Relaxed crystal structures

LaPtGeSi (Cmcm), relaxed in r2SCAN:
{"group": "Cmcm", "cell": {"a": 4.35, "b": 17.226, "c": 4.347}, "sites": [["La", "4c", 0, 0.1085, 0.25], ["Pt", "4c", 0, 0.3152, 0.25], ["Ge", "4c", 0, 0.4614, 0.25], ["Si", "4c", 0, 0.7498, 0.25]]}

LaPtGeSi (Cmcm), no spin, relaxed in r2SCAN:
{"group": "Cmcm", "cell": {"a": 4.426, "b": 17.13, "c": 4.325}, "sites": [["La", "4c", 0, 0.1055, 0.25], ["Pt", "4c", 0, 0.3261, 0.25], ["Si", "4c", 0, 0.4653, 0.25], ["Ge", "4c", 0, 0.7509, 0.25]]}

NdIrGeSi (Cmcm), relaxed in r2SCAN:
{"group": "Cmcm", "cell": {"a": 4.262, "b": 17.097, "c": 4.265}, "sites": [["Nd", "4c", 0, 0.1089, 0.25], ["Ir", "4c", 0, 0.3178, 0.25], ["Ge", "4c", 0, 0.459, 0.25], ["Si", "4c", 0, 0.7497, 0.25]]}

PrPdGeSi (Cmcm), relaxed in r2SCAN:
{"group": "Cmcm", "cell": {"a": 4.35, "b": 17.231, "c": 4.265}, "sites": [["Pr", "4c", 0, 0.1039, 0.25], ["Pd", "4c", 0, 0.3274, 0.25], ["Ge", "4c", 0, 0.7507, 0.25], ["Si", "4c", 0, 0.4656, 0.25]]}
